Relaxed structures from a DFT study of the etch step *Ga + *AsH2 + HF(g) → *Ga-F + AsH3(g) (HF turning AsH2 into AsH3; once the site has reacted with 1 HF) on GaAs(110), with one OH on each top Ga and one H on each top As

They can include metastable forms and reference structures, such as a clean host or a free molecule. Learned potentials proposed many of the starting structures, and made any amorphous part.

A slab (As29F2Ga30H23O12), relaxed in r2SCAN+rVV10 with the first 42 atoms held:
96
Lattice="11.9803 0 0 0 11.2952 0 0 0 27.5" pbc="T T F"
H 0.693 4.458 6.005
H 4.683 4.457 6.003
H 8.671 4.458 6
H 0.688 10.106 6.002
H 4.677 10.106 6
H 8.676 10.107 6.001
O 3.862 4.509 6.504
O 7.853 4.507 6.505
O 11.853 4.505 6.507
O 3.858 10.156 6.504
O 7.857 10.155 6.505
O 11.848 10.156 6.504
H 2.028 2.266 6.864
H 6.022 2.264 6.863
H 10.014 2.266 6.864
H 2.027 7.912 6.863
H 6.022 7.912 6.863
H 10.016 7.911 6.863
Ga 0.007 5.607 7.942
Ga 4 5.609 7.94
Ga 7.993 5.608 7.94
Ga 0.006 11.257 7.94
Ga 3.999 11.257 7.94
Ga 7.994 11.256 7.94
As 2.003 1.36 8.065
As 5.997 1.359 8.065
As 9.991 1.36 8.066
As 2.004 7.007 8.065
As 5.997 7.007 8.065
As 9.991 7.006 8.065
Ga 1.995 2.848 10.015
Ga 5.989 2.847 10.014
Ga 9.982 2.848 10.015
As 0 4.254 9.992
As 3.993 4.253 9.988
As 7.986 4.253 9.988
Ga 1.995 8.495 10.015
Ga 5.989 8.495 10.014
Ga 9.983 8.493 10.014
As -0.001 9.901 9.988
As 3.993 9.901 9.988
As 7.987 9.9 9.988
As 5.983 1.371 11.95
Ga 0.001 0.002 11.992
As 1.998 1.409 11.988
As 9.98 1.411 11.988
Ga 4.011 5.619 12.018
Ga 0.001 5.678 11.983
Ga 7.978 5.683 11.976
As 2.014 7.064 12.004
As 5.973 7.082 12.011
As 9.978 7.089 11.996
Ga 3.972 11.258 12.046
Ga 7.988 11.286 11.974
Ga 6.109 2.848 13.849
Ga 2.003 2.857 13.947
Ga 10.005 2.886 13.931
As 4.056 4.175 14.027
As 0.016 4.274 13.968
As 8.029 4.308 13.987
Ga 2.008 8.468 14.012
Ga 5.952 8.469 14.036
Ga 9.969 8.548 13.963
As 0.004 9.906 13.996
As 7.933 9.91 13.979
As 3.98 9.918 14.119
F 6.517 1.539 15.216
Ga 7.797 0.186 15.841
As 1.853 1.441 15.911
As 9.869 1.44 15.887
As 1.985 6.933 15.924
As 9.991 7.063 15.888
Ga 11.847 0.028 15.984
Ga 11.943 5.601 16.029
As 5.976 6.948 15.976
Ga 3.964 5.538 16.071
Ga 8.033 5.631 16.075
Ga 3.506 11.008 16.321
F 4.921 0.453 17.118
H 9.894 2.337 17.091
H 1.85 2.351 17.107
H 2.089 7.851 17.11
H 10.027 7.949 17.103
H 5.972 7.863 17.172
O 11.636 4.498 17.44
O 2.813 9.78 17.44
O 11.958 10.167 17.398
O 7.345 10.71 17.374
O 3.68 4.487 17.512
O 8.144 4.504 17.478
H 1.86 9.927 17.583
H 6.443 10.983 17.609
H 4.441 3.963 17.782
H 9.031 4.521 17.859
H 0.404 4.45 18.044
H 11.493 10.468 18.184

A slab (As29F2Ga30H23O12), relaxed in r2SCAN+rVV10 with the first 42 atoms held:
96
Lattice="11.9803 0 0 0 11.2952 0 0 0 27.5" pbc="T T F"
H 0.693 4.458 6.005
H 4.683 4.457 6.003
H 8.671 4.458 6
H 0.688 10.106 6.002
H 4.677 10.106 6
H 8.676 10.107 6.001
O 3.862 4.509 6.504
O 7.853 4.507 6.505
O 11.853 4.505 6.507
O 3.858 10.156 6.504
O 7.857 10.155 6.505
O 11.848 10.156 6.504
H 2.028 2.266 6.864
H 6.022 2.264 6.863
H 10.014 2.266 6.864
H 2.027 7.912 6.863
H 6.022 7.912 6.863
H 10.016 7.911 6.863
Ga 0.007 5.607 7.942
Ga 4 5.609 7.94
Ga 7.993 5.608 7.94
Ga 0.006 11.257 7.94
Ga 3.999 11.257 7.94
Ga 7.994 11.256 7.94
As 2.003 1.36 8.065
As 5.997 1.359 8.065
As 9.991 1.36 8.066
As 2.004 7.007 8.065
As 5.997 7.007 8.065
As 9.991 7.006 8.065
Ga 1.995 2.848 10.015
Ga 5.989 2.847 10.014
Ga 9.982 2.848 10.015
As 0 4.254 9.992
As 3.993 4.253 9.988
As 7.986 4.253 9.988
Ga 1.995 8.495 10.015
Ga 5.989 8.495 10.014
Ga 9.983 8.493 10.014
As -0.001 9.901 9.988
As 3.993 9.901 9.988
As 7.987 9.9 9.988
Ga 0.005 0.001 11.992
As 2.001 1.415 11.99
As 5.997 1.386 11.979
As 9.991 1.42 11.991
Ga 7.964 5.627 12.008
Ga 0.012 5.653 11.996
Ga 3.97 5.686 11.969
As 9.984 7.029 11.977
As 1.995 7.118 12.02
As 5.986 7.062 11.988
Ga 3.996 11.29 11.998
Ga 8.018 11.283 12.006
Ga 5.837 2.899 13.864
Ga 1.938 2.84 13.975
Ga 9.939 2.85 13.968
As 7.909 4.199 14.013
As 3.895 4.316 13.976
As 11.942 4.256 13.992
Ga 10.045 8.417 13.971
Ga 6.031 8.463 13.983
Ga 2.042 8.595 14
As 8.056 9.817 13.963
As 0.002 9.921 14.007
As 4.102 9.955 14.053
F 5.36 1.753 15.343
As 2.089 1.363 15.892
As 9.925 1.392 15.914
As 10.018 6.932 15.931
As 6.012 6.974 15.937
As 1.995 7.083 15.902
Ga 0.019 0.05 16.016
Ga 4.335 0.183 15.989
Ga 8.01 5.552 16.042
Ga 3.95 5.653 16.047
Ga 0.063 5.587 16.059
Ga 8.251 10.891 16.135
F 6.44 11.069 16.468
H 2.016 2.317 17.054
H 9.913 2.286 17.123
H 1.982 7.949 17.133
H 6.021 7.899 17.126
H 9.939 7.861 17.108
O 7.949 4.344 17.388
O 11.767 10.201 17.424
O 0.202 4.496 17.489
O 3.599 4.615 17.491
O 8.81 9.847 17.485
H 9.753 9.999 17.67
O 4.104 11.007 17.706
H 4.344 4.083 17.788
H 1.114 4.473 17.807
H 4.94 10.727 18.093
H 8.333 4.662 18.211
H 0.389 10.366 18.157

A slab (As29F2Ga30H23O12), relaxed in r2SCAN+rVV10 with the first 42 atoms held:
96
Lattice="11.9803 0 0 0 11.2952 0 0 0 27.5" pbc="T T F"
H 0.693 4.458 6.005
H 4.682 4.457 6.003
H 8.671 4.458 6
H 0.688 10.106 6.002
H 4.677 10.106 6
H 8.676 10.107 6.001
O 3.862 4.509 6.504
O 7.853 4.507 6.505
O 11.853 4.505 6.507
O 3.858 10.156 6.504
O 7.857 10.155 6.505
O 11.848 10.156 6.504
H 2.028 2.266 6.864
H 6.022 2.264 6.863
H 10.014 2.266 6.864
H 2.027 7.912 6.863
H 6.022 7.912 6.863
H 10.016 7.911 6.863
Ga 0.007 5.608 7.942
Ga 4 5.609 7.94
Ga 7.993 5.608 7.94
Ga 0.006 11.257 7.94
Ga 3.999 11.257 7.94
Ga 7.994 11.256 7.94
As 2.003 1.36 8.065
As 5.998 1.359 8.064
As 9.991 1.36 8.066
As 2.004 7.007 8.065
As 5.997 7.007 8.065
As 9.991 7.006 8.065
Ga 1.995 2.848 10.015
Ga 5.989 2.847 10.014
Ga 9.982 2.848 10.015
As 0 4.254 9.992
As 3.993 4.253 9.988
As 7.986 4.253 9.988
Ga 1.995 8.494 10.015
Ga 5.989 8.495 10.014
Ga 9.983 8.494 10.014
As -0.001 9.901 9.988
As 3.993 9.901 9.988
As 7.987 9.9 9.988
As 5.986 1.377 11.95
Ga 11.975 0.003 11.988
As 1.993 1.413 11.987
As 9.979 1.417 11.992
Ga 4.008 5.62 12.021
Ga 0.001 5.672 11.987
Ga 7.979 5.674 11.983
As 2.015 7.07 12.014
As 5.972 7.078 12.012
As 9.979 7.079 11.99
Ga 3.973 11.272 12.039
Ga 7.993 11.288 11.969
Ga 1.988 2.859 13.947
Ga 6.099 2.856 13.851
Ga 9.998 2.856 13.967
As 4.042 4.18 14.036
As 0 4.269 13.975
As 8.031 4.299 13.998
Ga 1.997 8.501 14.008
Ga 5.965 8.469 14.036
Ga 9.991 8.527 13.959
As 7.955 9.887 13.953
As 11.975 9.924 13.994
As 3.998 9.934 14.118
F 6.486 1.517 15.193
Ga 7.772 0.153 15.804
As 1.815 1.435 15.899
As 9.854 1.389 15.926
As 1.977 6.964 15.916
As 9.993 7.06 15.903
Ga 11.949 5.606 16.031
As 5.978 6.954 15.975
Ga 3.955 5.559 16.076
Ga 8.03 5.629 16.079
Ga 11.845 11.27 16.056
Ga 3.571 11.107 16.272
H 1.872 2.337 17.1
H 9.845 2.291 17.126
H 2.026 7.858 17.121
H 10.047 7.964 17.105
F 4.786 0.72 17.236
H 5.986 7.885 17.158
O 7.044 10.626 17.2
O 11.7 4.503 17.449
O 2.935 9.842 17.436
O 3.646 4.524 17.522
O 8.098 4.483 17.47
O 11.922 10.154 17.464
H 6.284 11.145 17.514
H 0.877 9.971 17.654
H 4.372 3.934 17.753
H 8.951 4.525 17.919
H 0.505 4.429 18.002
H 3.349 9.972 18.296

A slab (As29F2Ga30H23O12), relaxed in r2SCAN+rVV10 with the first 42 atoms held:
96
Lattice="11.9803 0 0 0 11.2952 0 0 0 27.5" pbc="T T F"
H 0.69 4.46 6
H 4.68 4.46 6
H 8.67 4.46 6
H 0.69 10.11 6
H 4.68 10.11 6
H 8.68 10.11 6
O 3.86 4.51 6.5
O 7.85 4.51 6.51
O 11.85 4.51 6.51
O 3.86 10.16 6.5
O 7.86 10.15 6.5
O 11.85 10.16 6.5
H 2.03 2.27 6.86
H 6.02 2.26 6.86
H 10.01 2.27 6.86
H 2.03 7.91 6.86
H 6.02 7.91 6.86
H 10.02 7.91 6.86
Ga 0.01 5.61 7.94
Ga 4 5.61 7.94
Ga 7.99 5.61 7.94
Ga 0.01 11.26 7.94
Ga 4 11.26 7.94
Ga 7.99 11.26 7.94
As 2 1.36 8.07
As 6 1.36 8.06
As 9.99 1.36 8.07
As 2 7.01 8.07
As 6 7.01 8.06
As 9.99 7.01 8.06
Ga 2 2.85 10.02
Ga 5.99 2.85 10.01
Ga 9.98 2.85 10.02
As 0 4.25 9.99
As 3.99 4.25 9.99
As 7.99 4.25 9.99
Ga 2 8.49 10.01
Ga 5.99 8.49 10.01
Ga 9.98 8.49 10.01
As 0 9.9 9.99
As 3.99 9.9 9.99
As 7.99 9.9 9.99
As 5.984 1.378 11.946
Ga 0 0.005 11.985
As 1.997 1.412 11.989
As 9.981 1.417 11.994
Ga 4.009 5.615 12.025
Ga 0 5.668 11.985
Ga 7.982 5.67 11.985
As 2.016 7.064 12.012
As 5.974 7.075 12.013
As 9.981 7.078 11.984
Ga 3.974 11.268 12.045
Ga 7.989 11.293 11.966
Ga 6.103 2.855 13.849
Ga 9.993 8.541 13.939
As 7.952 9.889 13.948
Ga 1.99 2.857 13.95
Ga 9.999 2.855 13.97
As 4.044 4.175 14.039
As 0.001 4.267 13.977
As 8.033 4.3 14.003
Ga 1.995 8.487 14.013
Ga 5.969 8.461 14.04
As 0.004 9.928 13.99
As 3.997 9.921 14.121
F 6.49 1.517 15.192
Ga 7.773 0.149 15.803
As 1.815 1.431 15.901
As 9.855 1.383 15.926
As 1.976 6.946 15.925
As 9.993 7.091 15.883
Ga 11.925 5.616 16.025
As 5.982 6.948 15.985
Ga 3.961 5.548 16.082
Ga 8.048 5.641 16.085
Ga 11.845 11.265 16.057
Ga 3.566 11.096 16.269
H 1.878 2.333 17.104
H 9.843 2.283 17.129
H 2.021 7.853 17.122
H 10.057 7.991 17.088
F 4.786 0.709 17.228
H 5.987 7.883 17.165
O 7.043 10.62 17.197
O 11.581 4.52 17.433
O 2.925 9.837 17.436
O 3.67 4.506 17.527
O 8.207 4.523 17.489
O 11.922 10.146 17.462
H 6.277 11.134 17.505
H 4.396 3.914 17.749
H 0.878 9.966 17.651
H 9.111 4.535 17.828
H 0.339 4.43 18.044
H 3.329 9.978 18.299

A slab (As29F2Ga30H23O12), relaxed in r2SCAN+rVV10 with the first 42 atoms held:
96
Lattice="11.9803 0 0 0 11.2952 0 0 0 27.5" pbc="T T F"
H 0.69 4.46 6
H 4.68 4.46 6
H 8.67 4.46 6
H 0.69 10.11 6
H 4.68 10.11 6
H 8.68 10.11 6
O 3.86 4.51 6.5
O 7.85 4.51 6.51
O 11.85 4.51 6.51
O 3.86 10.16 6.5
O 7.86 10.15 6.5
O 11.85 10.16 6.5
H 2.03 2.27 6.86
H 6.02 2.26 6.86
H 10.01 2.27 6.86
H 2.03 7.91 6.86
H 6.02 7.91 6.86
H 10.02 7.91 6.86
Ga 0.01 5.61 7.94
Ga 4 5.61 7.94
Ga 7.99 5.61 7.94
Ga 0.01 11.26 7.94
Ga 4 11.26 7.94
Ga 7.99 11.26 7.94
As 2 1.36 8.07
As 6 1.36 8.06
As 9.99 1.36 8.07
As 2 7.01 8.07
As 6 7.01 8.06
As 9.99 7.01 8.06
Ga 2 2.85 10.02
Ga 5.99 2.85 10.01
Ga 9.98 2.85 10.02
As 0 4.25 9.99
As 3.99 4.25 9.99
As 7.99 4.25 9.99
Ga 2 8.49 10.01
Ga 5.99 8.49 10.01
Ga 9.98 8.49 10.01
As 0 9.9 9.99
As 3.99 9.9 9.99
As 7.99 9.9 9.99
As 5.981 1.373 11.942
Ga 0.005 0 11.991
As 2 1.405 11.986
As 9.981 1.409 11.991
Ga 4.004 5.618 12.022
Ga 0.007 5.684 11.976
Ga 7.979 5.677 11.982
As 2.018 7.077 12.022
As 5.972 7.074 12.01
As 9.978 7.086 11.989
Ga 3.975 11.252 12.048
Ga 7.985 11.29 11.971
Ga 6.107 2.846 13.844
Ga 1.981 2.845 13.945
Ga 10.003 2.888 13.931
Ga 9.991 8.55 13.949
As 4.042 4.159 14.023
As 0.01 4.28 13.957
As 8.026 4.307 13.997
Ga 5.938 8.447 14.047
Ga 2.006 8.494 14.04
As 0.006 9.926 14.004
As 7.929 9.882 13.959
As 3.994 9.933 14.134
F 6.542 1.502 15.179
Ga 7.869 0.191 15.761
As 1.822 1.446 15.909
As 9.911 1.439 15.893
As 1.987 6.924 15.939
As 9.996 7.087 15.878
Ga 11.929 5.606 16.018
As 5.97 6.911 15.988
Ga 3.953 5.489 16.082
Ga 8.057 5.63 16.092
Ga 11.868 11.284 16.055
Ga 3.607 11.16 16.293
H 9.842 2.328 17.101
H 1.851 2.378 17.088
H 10.066 7.982 17.086
H 2.016 7.778 17.171
H 5.95 7.833 17.18
F 2.724 9.838 17.173
O 4.768 0.74 17.312
O 7.196 10.754 17.269
H 5.607 0.263 17.442
O 11.555 4.52 17.427
O 3.656 4.425 17.506
O 8.275 4.503 17.481
O 11.78 10.208 17.496
H 4.268 3.684 17.597
H 0.703 9.954 17.732
H 9.191 4.539 17.791
H 0.323 4.387 18.019
H 7.691 10.994 18.059

A slab (As29F2Ga30H23O12), relaxed in r2SCAN+rVV10 with the first 42 atoms held:
96
Lattice="11.9803 0 0 0 11.2952 0 0 0 27.5" pbc="T T F"
H 0.693 4.458 6.005
H 4.683 4.457 6.003
H 8.671 4.458 6
H 0.688 10.106 6.002
H 4.677 10.106 6
H 8.676 10.107 6.001
O 3.862 4.509 6.504
O 7.853 4.507 6.505
O 11.853 4.505 6.507
O 3.858 10.156 6.504
O 7.857 10.155 6.505
O 11.848 10.156 6.504
H 2.028 2.266 6.864
H 6.022 2.264 6.863
H 10.014 2.266 6.864
H 2.027 7.912 6.863
H 6.022 7.912 6.863
H 10.016 7.911 6.863
Ga 0.007 5.607 7.942
Ga 4 5.609 7.94
Ga 7.993 5.608 7.94
Ga 0.006 11.257 7.94
Ga 3.999 11.257 7.94
Ga 7.994 11.256 7.94
As 2.003 1.36 8.065
As 5.997 1.359 8.065
As 9.991 1.36 8.066
As 2.004 7.007 8.065
As 5.997 7.007 8.065
As 9.991 7.006 8.065
Ga 1.995 2.848 10.015
Ga 5.989 2.847 10.014
Ga 9.982 2.848 10.015
As 0 4.254 9.992
As 3.993 4.253 9.988
As 7.986 4.253 9.988
Ga 1.995 8.495 10.015
Ga 5.989 8.495 10.014
Ga 9.983 8.493 10.014
As -0.001 9.901 9.988
As 3.993 9.901 9.988
As 7.987 9.9 9.988
Ga 0.006 0.001 11.995
Ga 3.995 0.005 11.983
As 2.001 1.419 11.998
As 5.998 1.392 11.959
As 9.993 1.421 11.995
Ga 0.006 5.642 12.012
Ga 7.978 5.626 12.01
Ga 3.963 5.681 11.97
As 5.99 7.045 11.975
As 9.984 7.049 12.003
As 1.985 7.108 12.016
Ga 8.013 11.291 12.001
Ga 5.853 2.902 13.84
Ga 1.975 2.808 14.016
Ga 9.946 2.836 13.985
As 7.924 4.201 14.016
As 11.962 4.228 14.011
As 3.908 4.313 13.979
Ga 6.02 8.452 13.953
Ga 10.021 8.464 13.999
Ga 2.028 8.576 13.995
As 0.006 9.934 14.021
As 4.085 9.926 13.997
As 8.011 9.859 13.987
F 5.408 1.687 15.228
As 9.915 1.372 15.931
As 10.01 6.946 15.938
As 6.006 6.988 15.923
As 1.996 7.074 15.907
Ga 4.424 0.029 15.985
As 2.179 1.322 15.952
Ga 8 5.563 16.044
Ga 3.96 5.655 16.045
Ga 0.044 0.044 16.053
Ga 0.055 5.589 16.057
Ga 8.105 10.969 16.161
O 6.264 11.137 16.686
H 2.094 2.304 17.092
H 9.908 2.297 17.118
H 9.968 7.844 17.141
H 6.008 7.911 17.114
H 2.001 7.951 17.128
O 7.908 4.379 17.41
F 3.912 10.368 17.435
O 0.158 4.513 17.505
O 3.662 4.609 17.495
O 8.629 9.886 17.507
O 11.71 10.207 17.451
H 6.167 10.648 17.516
H 9.57 10.005 17.713
H 4.457 4.175 17.823
H 1.061 4.485 17.845
H 0.411 10.226 18.13
H 8.364 4.674 18.204
